Computed properties of Ag2HfBr6 (P-31m)

Ag2HfBr6 was built from Ag2HfCl6 (P-31m; itself a constructed crystal) by replacing Cl by Br.

VASP relaxed the cell in HSE06+D3, with PBE PAW potentials (Br, Ag, Hf_pv), a 450 eV cutoff, Gaussian smearing of 0.02 eV, 25% exact exchange screened at 0.2 1/Å, and energies, forces and stresses corrected to twice the k-points along each axis by r2SCAN's change. A copy was also relaxed with r2SCAN+D3(BJ) (our DFT code) and the machine-learned potential PET-OMAD-S+D3(BJ).

Computing times, on virtual CPUs of a shared AMD EPYC server
Method | k-points | One run
HSE06+D3 (VASP) | 2×2×2 | not given
r2SCAN+D3(BJ) (our DFT code) | 4×4×4 | 33 s on 1 CPU
r2SCAN+rVV10 (our DFT code) | 4×4×4 | 24 s on 1 CPU
DD-r2SCANH (our DFT code) | 2×2×2 | 52 s on 1 CPU
HSE06+BSE (VASP) | 4×4×4 | not given
PET-OMAD-S+D3(BJ) | n/a | under 1 s on 1 CPU
One run is the wall time to compute the 9-atom cell from scratch, at fixed geometry with those k-points, plus any analysis of its bands, orbitals and charges, which differs between methods. One run of DD-r2SCANH (our DFT code) leaves out the run for its permittivity. Semilocal runs correct the energies, forces and stresses of HSE06+D3 (VASP) for a coarse k-mesh, and a single run's time leaves them out. The time of a method with +BSE in its name includes its semilocal bands and screening, but not the run whose gap it borrows.

The formation energy's elemental references include the Br2 molecule. HSE06+D3 (VASP): In tests on layered crystals, this functional mostly had a layer's own lattice within 1%, but put the layers 2 to 3% too far apart. The HSE06+D3 k-mesh is coarse, which can put its gap about 0.1 eV off.

The crystal is trigonal (P-31m). Its primitive cell in POSCAR format:
Ag2HfBr6
1.0
6.986 0 0
-3.493 6.0501 0
0 0 6.4355
Br Ag Hf
6 2 1
Direct
0.302 0 0.2401
0.698 0 0.7599
0 0.302 0.2401
0 0.698 0.7599
0.698 0.698 0.2401
0.302 0.302 0.7599
0.3333 0.6667 0
0.6667 0.3333 0
0 0 0

Property | HSE06+D3 | r2SCAN+D3(BJ) | PET-OMAD-S+D3(BJ)
Band gap (eV) | 3.32 | 2.42 | n/a
Formation energy (eV/atom) | n/a | −1.251 | −1.100
Volume per atom (Å³) | 30.22 | 29.02 | 26.16
Bulk modulus (GPa) | n/a | n/a | 24

In HSE06+D3 the gap is indirect; the conduction edge is mainly Hf d. The hybrid DD-r2SCANH in our DFT code disagrees on the band gap, giving 4.43 eV. VdW-DF2 in the program VASP disagrees on the volume per atom, giving 32.48 Å³. Excitons were added by the Bethe-Salpeter equation (HSE06+BSE, in VASP), on r2SCAN bands moved rigidly to the gap of HSE06+D3. In tests, such excitons' binding energies lay 10 to 90% above those of published calculations. The ions are held still. In a polar crystal their screening weakens the real binding, at times severalfold if it is well under 1 eV. HSE06's gap is often 1 to 3 eV too narrow in a wide-gap crystal, and about 1 eV in a thin film, which puts the excitons too low by as much, and an index up to 15% too high. In HSE06+BSE, the lowest direct exciton's binding energy is 1.00 eV and the lowest bright exciton's energy is 2.61 eV. The binding energy counts from the smallest direct gap, and that exciton is dark or weak.

At 0 K, HSE06+D3 finds a vibration that is very soft or unstable, though r2SCAN+D3(BJ) finds no imaginary vibration at the zone centre.